Computed properties of CsScSSe (Pmm2)

CsScSSe was modelled from RbInSSe (Pmm2; itself a randomly generated crystal) by replacing Rb by Cs, then replacing In by Sc.

Method
The geometry is from PBE (GPAW, 550 eV cutoff) under symmetry constraints. Single-point runs followed with MS2 (GPAW). Values from the machine-learned potential PET-OMat-S follow a separate relaxation.

Computing times, on virtual CPUs of a shared server
Method | k-points | One run
PBE (GPAW) | 7×7×4 | 77 s on 2 CPUs
MS2 (GPAW) | 7×7×4 | 4 min on 2 CPUs
PET-OMat-S | n/a | under 1 s on 1 CPU
One run is the wall time to compute the 4-atom cell from scratch, at fixed geometry with those k-points, plus any analysis of its bands, orbitals and charges, which differs between methods.

A machine-learned potential finds that this structure, once disturbed, distorts and gains at least 90 meV per atom. The formation energy's elemental references include the S8 molecule.

Properties
Property | PBE | PET-OMat-S | MS2
Band gap (eV) | 1.99 | n/a | 2.31
Formation energy (eV/atom) | −1.459 | −1.450 | n/a
Volume per atom (Å³) | 37.02 | 37.05 | n/a
Harmonic-mean electron mass (m_e) | 2.202 | n/a | 1.634
Highest TO phonon at Γ (cm⁻¹) | 310 | 313 | n/a

In PBE the gap is indirect; the valence edge is mainly Se p; the conduction edge is mainly Sc d. In VASP, PBE gives a harmonic-mean electron mass of 1.671 m_e. With 9×9×5 k-points in place of 7×7×4, PBE gives a harmonic-mean electron mass of 1.676 m_e. Local-orbital PBE in the program CP2K disagrees on the harmonic-mean electron mass, giving 4.020 m_e.

Stability
At 0 K, PBE finds it unstable against strain.

Structure
The crystal is orthorhombic (Pmm2). Its primitive cell in fractional coordinates:
a, b, c = 4.188, 4.351, 8.126 Å; α, β, γ = 90°, 90°, 90°
S 0.5 0 0.8223
Se 0 0.5 0.1593
Cs 0.5 0.5 0.5033
Sc 0 0 0.9852